Relaxed structures from a DFT study of isobutene adsorbed on α-cristobalite SiO2(101) with 4.9 single silanols per nm²

They can include metastable forms and reference structures, such as a clean host or a free molecule. Learned potentials proposed many of the starting structures, and made any amorphous part.

A slab (C4H24O64Si32), relaxed in r2SCAN+rVV10 with the first 40 atoms held:
124
Lattice="12.8567 0 0 -2.0524 12.6918 0 0 0 29" pbc="T T F"
H 7.08 2.814 5
H 3.353 5.987 5
H -0.375 9.16 5
H 8.755 12.333 5
H 1.73 0.184 5.474
H 10.859 3.357 5.474
H 7.132 6.53 5.474
H 3.405 9.703 5.474
O 5.86 1.102 6.332
O 2.133 4.275 6.332
O 11.262 7.448 6.332
O 7.535 10.621 6.332
Si 6.589 2.542 6.355
Si 2.862 5.715 6.355
Si -0.866 8.888 6.355
Si 8.264 12.061 6.355
Si 2.254 0.294 6.843
O 9.267 0.518 6.773
Si 11.383 3.467 6.843
O 5.539 3.691 6.773
Si 7.656 6.64 6.843
O 1.812 6.864 6.773
Si 3.929 9.813 6.843
O 10.941 10.037 6.773
O 0 2.816 6.898
O 9.129 5.989 6.898
O 5.402 9.162 6.898
O 1.675 12.335 6.898
Si 5.232 0.017 7.345
O 2.383 1.84 7.29
Si 1.505 3.19 7.345
O 11.512 5.013 7.29
Si 10.634 6.363 7.345
O 7.785 8.186 7.29
Si 6.907 9.536 7.345
O 4.058 11.358 7.29
O 7.806 2.577 7.414
O 4.078 5.75 7.414
O 0.351 8.923 7.414
O 9.48 12.096 7.414
Si 9.101 1.719 7.846
O 10.408 2.669 7.867
Si 5.38 4.893 7.853
O 6.681 5.85 7.862
Si 1.65 8.065 7.856
O 2.954 9.019 7.863
Si 10.778 11.24 7.855
O -0.773 12.191 7.864
O 5.247 0.649 8.829
O 1.539 3.799 8.838
O 10.661 6.998 8.827
O 6.943 10.18 8.821
O 8.858 1.14 9.333
O 5.207 4.329 9.355
O 1.458 7.502 9.359
O 10.571 10.692 9.363
O 9.246 5.292 10.235
O 5.477 8.497 10.203
Si 4.587 0.401 10.277
O 0.082 2.142 10.273
Si 0.889 3.548 10.29
Si 10.005 6.723 10.27
Si 6.263 9.911 10.252
O 1.749 11.674 10.252
O 3.576 1.608 10.627
O -0.126 4.767 10.605
O 8.966 7.91 10.616
O 5.238 11.108 10.592
Si 9.368 1.313 10.855
Si 5.681 4.541 10.89
Si 1.931 7.699 10.898
Si 11.04 10.868 10.904
O 10.835 0.666 11.014
O 7.153 3.928 11.14
O 3.41 7.1 11.13
O -0.34 10.26 11.113
O 9.507 2.867 11.273
O 5.798 6.107 11.273
O 2.032 9.262 11.296
O 5.755 0.401 11.396
Si 12.35 1.11 11.374
O 2.039 3.556 11.423
Si 8.707 4.266 11.378
O 11.166 6.747 11.396
Si 4.956 7.479 11.36
O 7.419 9.914 11.386
Si 1.2 10.643 11.383
O -1.723 12.417 11.359
Si 8.734 9.044 11.749
Si 5.014 12.221 11.749
O 8.342 0.526 11.83
Si 3.39 2.731 11.79
O 4.625 3.772 11.831
Si -0.367 5.883 11.753
O 0.892 6.894 11.843
O 10.005 10.039 11.835
O 12.476 1.89 12.791
O 8.953 4.948 12.839
O 5.177 8.205 12.808
O 1.353 11.339 12.848
O 3.289 2.045 13.248
H 9.868 4.921 13.156
O -0.712 5.143 13.163
H 6.074 8.145 13.165
O 8.383 8.336 13.174
H 4.953 10.55 13.231
H 2.248 11.407 13.202
O 4.715 11.483 13.168
H 2.955 1.143 13.29
H -0.346 4.257 13.279
H 8.734 7.451 13.324
H 8.057 11.93 13.343
H 12.263 1.403 13.612
H 9.46 1.69 14.03
H 9.154 11.022 14.406
C 8.356 11.764 14.382
H 7.477 11.353 14.888
C 10.817 0.361 15.024
C 9.779 1.438 15.046
C 12.04 0.539 15.538
H 10.137 2.343 15.536
H 10.726 12.437 15.523
H 8.88 1.091 15.563
H 12.319 1.469 16.021

A slab (C4H24O64Si32), relaxed in r2SCAN+rVV10 with the first 40 atoms held:
124
Lattice="12.8567 0 0 -2.0524 12.6918 0 0 0 29" pbc="T T F"
H 7.08 2.814 5
H 3.353 5.987 5
H -0.375 9.16 5
H 8.755 12.333 5
H 1.73 0.184 5.474
H 10.859 3.357 5.474
H 7.132 6.53 5.474
H 3.405 9.703 5.474
O 5.86 1.102 6.332
O 2.133 4.275 6.332
O 11.262 7.448 6.332
O 7.535 10.621 6.332
Si 6.589 2.542 6.355
Si 2.862 5.715 6.355
Si -0.866 8.888 6.355
Si 8.264 12.061 6.355
Si 2.254 0.294 6.843
O 9.267 0.518 6.773
Si 11.383 3.467 6.843
O 5.539 3.691 6.773
Si 7.656 6.64 6.843
O 1.812 6.864 6.773
Si 3.929 9.813 6.843
O 10.941 10.037 6.773
O 0 2.816 6.898
O 9.129 5.989 6.898
O 5.402 9.162 6.898
O 1.675 12.335 6.898
Si 5.232 0.017 7.345
O 2.383 1.84 7.29
Si 1.505 3.19 7.345
O 11.512 5.013 7.29
Si 10.634 6.363 7.345
O 7.785 8.186 7.29
Si 6.907 9.536 7.345
O 4.058 11.358 7.29
O 7.806 2.577 7.414
O 4.078 5.75 7.414
O 0.351 8.923 7.414
O 9.48 12.096 7.414
Si 10.775 11.238 7.849
Si 9.108 1.72 7.852
O 10.408 2.677 7.863
Si 5.377 4.892 7.855
O 6.68 5.847 7.863
Si 1.649 8.067 7.853
O 2.954 9.018 7.865
O -0.774 12.187 7.866
O 5.267 0.628 8.837
O 1.536 3.828 8.825
O 10.67 7.005 8.822
O 6.92 10.168 8.829
O 10.532 10.664 9.338
O 8.934 1.154 9.354
O 5.185 4.326 9.357
O 1.442 7.516 9.359
O 0.117 2.118 10.225
O 9.197 5.331 10.206
Si 4.618 0.375 10.29
Si 0.877 3.548 10.265
Si 9.99 6.742 10.254
O 5.473 8.506 10.259
Si 6.261 9.924 10.279
O 1.767 11.655 10.27
O 3.599 1.59 10.606
O -0.164 4.735 10.609
O 8.974 7.944 10.596
O 5.253 11.133 10.628
Si 9.41 1.371 10.888
Si 5.657 4.525 10.896
Si 1.91 7.693 10.899
Si 11.04 10.838 10.862
O -0.348 10.188 11.014
O 10.881 0.759 11.139
O 7.136 3.926 11.129
O 3.386 7.089 11.116
O 9.527 2.939 11.265
O 5.758 6.089 11.291
O -1.671 12.393 11.273
O 5.768 0.387 11.423
Si 12.436 1.099 11.373
O 2.035 3.572 11.394
Si 8.681 4.308 11.36
O 11.147 6.735 11.388
Si 4.927 7.47 11.386
O 1.998 9.242 11.358
O 7.431 9.923 11.396
Si 1.165 10.632 11.372
Si -0.394 5.864 11.746
O 8.354 0.606 11.832
Si 3.359 2.709 11.752
O 4.618 3.721 11.84
O 0.875 6.864 11.831
Si 8.744 9.055 11.753
O 10.014 10.055 11.838
Si 5.067 12.257 11.791
O -0.176 1.795 12.829
O 8.903 5.027 12.81
O 1.297 11.415 12.786
O 5.077 8.155 12.856
H 0.737 1.764 13.151
O 3.015 1.974 13.164
H 9.798 4.964 13.169
O -0.734 5.151 13.172
H 8.685 7.388 13.244
H 5.973 8.233 13.207
O 8.435 8.317 13.17
H 3.384 1.09 13.286
H -0.402 4.255 13.303
H -0.622 8.549 13.271
H 4.606 10.684 13.301
O 4.969 11.573 13.251
H 0.971 10.994 13.604
H 1.944 8.3 13.967
C -0.811 8.682 14.341
H 11.137 9.272 14.454
H -0.982 7.68 14.746
C 1.639 8.528 14.992
C 0.368 9.32 15.007
H 1.488 7.562 15.483
H 2.454 9.05 15.491
C 0.294 10.533 15.569
H -0.637 11.088 15.585
H 1.152 10.981 16.057

A slab (C4H24O64Si32), relaxed in r2SCAN+rVV10 with the first 40 atoms held:
124
Lattice="12.8567 0 0 -2.0524 12.6918 0 0 0 29" pbc="T T F"
H 7.08 2.814 5
H 3.353 5.987 5
H -0.375 9.16 5
H 8.755 12.333 5
H 1.73 0.184 5.474
H 10.859 3.357 5.474
H 7.132 6.53 5.474
H 3.405 9.703 5.474
O 5.86 1.102 6.332
O 2.133 4.275 6.332
O 11.262 7.448 6.332
O 7.535 10.621 6.332
Si 6.589 2.542 6.355
Si 2.862 5.715 6.355
Si -0.866 8.888 6.355
Si 8.264 12.061 6.355
Si 2.254 0.294 6.843
O 9.267 0.518 6.773
Si 11.383 3.467 6.843
O 5.539 3.691 6.773
Si 7.656 6.64 6.843
O 1.812 6.864 6.773
Si 3.929 9.813 6.843
O 10.941 10.037 6.773
O 0 2.816 6.898
O 9.129 5.989 6.898
O 5.402 9.162 6.898
O 1.675 12.335 6.898
Si 5.232 0.017 7.345
O 2.383 1.84 7.29
Si 1.505 3.19 7.345
O 11.512 5.013 7.29
Si 10.634 6.363 7.345
O 7.785 8.186 7.29
Si 6.907 9.536 7.345
O 4.058 11.358 7.29
O 7.806 2.577 7.414
O 4.078 5.75 7.414
O 0.351 8.923 7.414
O 9.48 12.096 7.414
Si 1.646 8.065 7.846
Si 9.105 1.719 7.855
O 10.408 2.673 7.864
Si 5.376 4.893 7.855
O 6.681 5.845 7.864
O 2.954 9.015 7.866
Si 10.782 11.239 7.852
O -0.774 12.196 7.862
O 5.259 0.652 8.827
O 1.54 3.835 8.82
O 10.648 6.996 8.829
O 6.941 10.147 8.837
O 1.403 7.486 9.333
O 8.913 1.153 9.358
O 5.169 4.345 9.363
O 10.61 10.675 9.355
O 0.074 2.154 10.203
O 1.79 11.64 10.236
Si 4.603 0.379 10.27
Si 0.861 3.568 10.252
O 9.202 5.331 10.253
Si 9.988 6.749 10.277
O 5.482 8.489 10.268
Si 6.29 9.896 10.289
O 3.564 1.567 10.616
O -0.164 4.766 10.591
O 8.979 7.958 10.627
O 5.275 11.114 10.604
Si 9.386 1.353 10.897
Si 5.639 4.523 10.903
Si 1.913 7.66 10.855
Si 11.083 10.889 10.89
O 3.38 7.013 11.016
O 10.865 0.755 11.13
O 7.115 3.916 11.114
O -0.302 10.276 11.142
O 9.487 2.916 11.292
O 2.053 9.214 11.27
O -1.656 12.456 11.271
O 5.764 0.402 11.396
Si 12.411 1.135 11.36
O 2.017 3.572 11.384
Si 8.656 4.298 11.383
O 5.732 6.073 11.356
O 11.157 6.748 11.395
Si 4.895 7.458 11.371
O 7.439 9.902 11.422
Si 1.252 10.614 11.378
Si 3.332 2.702 11.748
Si -0.388 5.877 11.749
O 8.347 0.549 11.842
O 4.604 3.695 11.835
O 0.886 6.875 11.831
Si 8.791 9.081 11.79
O 10.025 10.123 11.83
Si 5.035 12.23 11.752
O -0.224 1.862 12.807
O 5.026 8.239 12.787
O 1.5 11.293 12.84
O 8.812 4.988 12.85
H 0.674 1.803 13.163
O 2.977 1.996 13.174
H -0.456 4.203 13.228
O -0.688 5.138 13.167
H 9.708 5.057 13.202
O 8.693 8.396 13.249
H 2.416 11.27 13.155
O 4.691 11.489 13.162
H 3.335 1.115 13.331
H 2.656 5.578 13.343
H 8.353 7.498 13.297
H 5.056 10.602 13.278
H 4.812 7.756 13.609
H 1.988 8.035 14.005
H 3.741 4.684 14.429
C 2.946 5.427 14.387
H 2.061 5.025 14.89
C 3.351 6.724 15.015
C 2.308 7.798 15.024
H 5.314 6.122 15.522
C 4.573 6.913 15.527
H 1.411 7.452 15.546
H 2.663 8.71 15.503
H 4.848 7.85 15.999

A slab (C4H24O64Si32), relaxed in r2SCAN+rVV10 with the first 40 atoms held:
124
Lattice="12.8567 0 0 -2.0524 12.6918 0 0 0 29" pbc="T T F"
H 7.08 2.814 5
H 3.353 5.987 5
H -0.375 9.16 5
H 8.755 12.333 5
H 1.73 0.184 5.474
H 10.859 3.357 5.474
H 7.132 6.53 5.474
H 3.405 9.703 5.474
O 5.86 1.102 6.332
O 2.133 4.275 6.332
O 11.262 7.448 6.332
O 7.535 10.621 6.332
Si 6.589 2.542 6.355
Si 2.862 5.715 6.355
Si -0.866 8.888 6.355
Si 8.264 12.061 6.355
Si 2.254 0.294 6.843
O 9.267 0.518 6.773
Si 11.383 3.467 6.843
O 5.539 3.691 6.773
Si 7.656 6.64 6.843
O 1.812 6.864 6.773
Si 3.929 9.813 6.843
O 10.941 10.037 6.773
O 0 2.816 6.898
O 9.129 5.989 6.898
O 5.402 9.162 6.898
O 1.675 12.335 6.898
Si 5.232 0.017 7.345
O 2.383 1.84 7.29
Si 1.505 3.19 7.345
O 11.512 5.013 7.29
Si 10.634 6.363 7.345
O 7.785 8.186 7.29
Si 6.907 9.536 7.345
O 4.058 11.358 7.29
O 7.806 2.577 7.414
O 4.078 5.75 7.414
O 0.351 8.923 7.414
O 9.48 12.096 7.414
Si 9.106 1.72 7.852
O 10.408 2.675 7.864
Si 5.378 4.891 7.852
O 6.679 5.848 7.863
Si 1.65 8.064 7.853
O 2.953 9.019 7.864
Si 10.781 11.238 7.853
O -0.775 12.195 7.863
O 5.248 0.666 8.818
O 1.525 3.834 8.823
O 10.659 7.011 8.819
O 6.905 10.166 8.834
O 5.191 4.303 9.346
O 1.447 7.486 9.347
O 8.922 1.155 9.356
O 10.598 10.667 9.354
O 0.067 2.179 10.244
O 9.174 5.364 10.222
O 1.745 11.696 10.241
Si 4.573 0.426 10.257
Si 0.85 3.598 10.263
Si 9.971 6.775 10.252
O 5.449 8.55 10.308
Si 6.247 9.959 10.292
O 3.55 1.633 10.584
O -0.17 4.806 10.591
O 8.959 7.988 10.575
O 5.26 11.191 10.629
Si 9.393 1.387 10.888
Si 5.655 4.531 10.882
Si 1.923 7.695 10.882
Si 11.07 10.879 10.89
O 7.129 3.927 11.146
O 3.386 7.066 11.118
O -0.314 10.281 11.149
O 10.859 0.772 11.156
O 5.772 6.1 11.231
O 2.053 9.262 11.246
O 9.517 2.955 11.251
O -1.683 12.446 11.266
O 5.734 0.465 11.38
Si 12.41 1.139 11.383
O 2.006 3.62 11.395
Si 8.672 4.326 11.368
O 11.124 6.786 11.388
Si 4.923 7.465 11.4
O 7.426 9.973 11.405
Si 1.239 10.648 11.379
Si 3.329 2.751 11.737
Si -0.408 5.927 11.74
Si 8.743 9.096 11.74
O 8.339 0.624 11.85
O 4.602 3.745 11.828
O 0.86 6.925 11.831
O 10.018 10.088 11.832
Si 5.009 12.319 11.77
O -0.211 1.817 12.849
O 8.907 5.022 12.826
O 1.486 11.322 12.841
O 5.078 8.061 12.899
H 0.701 1.786 13.173
O 2.978 2.021 13.152
H 9.816 4.987 13.156
O -0.765 5.2 13.154
H 8.716 7.433 13.243
H 5.972 8.219 13.221
O 8.432 8.35 13.154
H 2.388 11.255 13.185
O 4.639 11.668 13.203
H 3.38 1.162 13.32
H -0.369 4.339 13.325
H 8.396 12.242 13.499
H 5.329 11.252 13.75
H 8.929 10.762 14.321
C 8.487 11.746 14.471
H 8.526 0.947 14.668
H 7.019 9.56 15.096
C 7.153 11.665 15.142
H 9.178 12.355 15.061
C 6.544 10.495 15.369
C 8.598 0.284 15.535
H 5.586 10.444 15.876
H 7.606 0.165 15.968
H 9.24 0.79 16.262

A slab (C4H24O64Si32), relaxed in r2SCAN+rVV10 with the first 40 atoms held:
124
Lattice="12.8567 0 0 -2.0524 12.6918 0 0 0 29" pbc="T T F"
H 7.08 2.814 5
H 3.353 5.987 5
H -0.375 9.16 5
H 8.755 12.333 5
H 1.73 0.184 5.474
H 10.859 3.357 5.474
H 7.132 6.53 5.474
H 3.405 9.703 5.474
O 5.86 1.102 6.332
O 2.133 4.275 6.332
O 11.262 7.448 6.332
O 7.535 10.621 6.332
Si 6.589 2.542 6.355
Si 2.862 5.715 6.355
Si -0.866 8.888 6.355
Si 8.264 12.061 6.355
Si 2.254 0.294 6.843
O 9.267 0.518 6.773
Si 11.383 3.467 6.843
O 5.539 3.691 6.773
Si 7.656 6.64 6.843
O 1.812 6.864 6.773
Si 3.929 9.813 6.843
O 10.941 10.037 6.773
O 0 2.816 6.898
O 9.129 5.989 6.898
O 5.402 9.162 6.898
O 1.675 12.335 6.898
Si 5.232 0.017 7.345
O 2.383 1.84 7.29
Si 1.505 3.19 7.345
O 11.512 5.013 7.29
Si 10.634 6.363 7.345
O 7.785 8.186 7.29
Si 6.907 9.536 7.345
O 4.058 11.358 7.29
O 7.806 2.577 7.414
O 4.078 5.75 7.414
O 0.351 8.923 7.414
O 9.48 12.096 7.414
Si 1.641 8.063 7.84
Si 9.106 1.719 7.857
O 10.408 2.675 7.862
Si 5.377 4.893 7.859
O 6.68 5.849 7.863
O 2.954 9.009 7.869
Si 10.785 11.24 7.85
O -0.773 12.198 7.863
O 5.283 0.679 8.814
O 1.554 3.846 8.815
O 10.672 7.011 8.821
O 6.883 10.088 8.862
O 1.335 7.471 9.306
O 8.933 1.156 9.363
O 5.2 4.347 9.373
O 10.633 10.676 9.358
O 0.106 2.162 10.196
O 1.905 11.631 10.226
Si 4.657 0.398 10.269
Si 0.89 3.576 10.251
O 9.226 5.371 10.256
Si 10.037 6.772 10.277
Si 6.334 9.946 10.374
O 3.579 1.552 10.618
O -0.139 4.766 10.601
O 9.046 7.994 10.637
O 5.566 8.548 10.622
O 5.34 11.183 10.665
O 3.418 6.976 10.789
Si 1.944 7.623 10.79
Si 9.432 1.378 10.892
Si 5.673 4.517 10.915
Si -1.678 10.906 10.869
O 10.907 0.762 11.119
O 7.163 3.932 11.124
O -0.203 10.302 11.089
O 2.118 9.177 11.202
O -1.596 12.47 11.248
O 9.555 2.949 11.252
Si 1.357 10.593 11.348
O 5.814 0.469 11.393
Si 12.453 1.139 11.352
O 2.052 3.577 11.376
Si 8.705 4.316 11.377
O 5.747 6.057 11.4
O 11.213 6.776 11.389
O 7.603 10.067 11.376
Si 4.828 7.393 11.497
Si 3.358 2.696 11.745
Si -0.341 5.889 11.75
Si 8.884 9.159 11.747
O 4.645 3.668 11.837
O 0.96 6.852 11.825
Si 5.077 12.307 11.806
O 8.397 0.622 11.875
O 10.177 10.11 11.851
O -0.177 1.849 12.805
O 8.911 4.996 12.847
O 1.615 11.23 12.824
H 3.629 8.697 13.093
H 2.541 11.279 13.111
H 0.725 1.79 13.153
O 2.98 2.005 13.172
H 9.809 4.95 13.202
O -0.685 5.167 13.169
C 4.325 7.859 13.227
O 8.6 8.495 13.211
O 4.707 11.614 13.219
H -0.374 4.262 13.284
H 8.78 7.555 13.318
H 3.406 1.169 13.389
H 5.255 10.853 13.529
H 3.698 7.018 13.552
H 6.954 9.105 13.741
H 6.728 6.687 13.836
O 6.05 9.383 13.966
C 5.28 8.225 14.365
C 6.201 7.064 14.714
H 5.615 6.238 15.118
H 3.884 9.542 15.353
H 6.929 7.368 15.469
C 4.483 8.66 15.589
H 3.81 7.867 15.917
H 5.158 8.913 16.407
